Relaxed crystal structures

SrH2 (P63/mmc), relaxed in r2SCAN:
{"group": "P6_3/mmc", "cell": {"a": 4.107, "c": 5.698}, "sites": [["Sr", "2c", "1/3", "2/3", 0.25], ["H", "2a", 0, 0, 0], ["H", "2d", "1/3", "2/3", 0.75]]}

NaSrN (P42/mmc), relaxed in r2SCAN:
{"group": "P4_2/mmc", "cell": {"a": 4.372, "c": 6.7}, "sites": [["Sr", "2e", 0, 0, 0.25], ["Na", "2b", 0.5, 0.5, 0], ["N", "2c", 0, 0.5, 0]]}

LiSrInN2 (P3m1), relaxed in r2SCAN:
{"group": "P3m1", "cell": {"a": 3.65, "c": 6.311}, "sites": [["Sr", "1a", 0, 0, 0], ["In", "1b", "1/3", "2/3", 0.5733], ["Li", "1c", "2/3", "1/3", 0.3148], ["N", "1b", "1/3", "2/3", 0.2349], ["N", "1c", "2/3", "1/3", 0.7051]]}

SrSnN2 (P3m1), relaxed in r2SCAN:
{"group": "P3m1", "cell": {"a": 3.582, "c": 6.183}, "sites": [["Sr", "1a", 0, 0, 0], ["Sn", "1b", "1/3", "2/3", 0.5103], ["N", "1b", "1/3", "2/3", 0.197], ["N", "1c", "2/3", "1/3", 0.661]]}

SrCuN (P-6m2), relaxed in r2SCAN:
{"group": "P-6m2", "cell": {"a": 3.661, "c": 3.911}, "sites": [["Sr", "1a", 0, 0, 0], ["Cu", "1d", "1/3", "2/3", 0.5], ["N", "1f", "2/3", "1/3", 0.5]]}
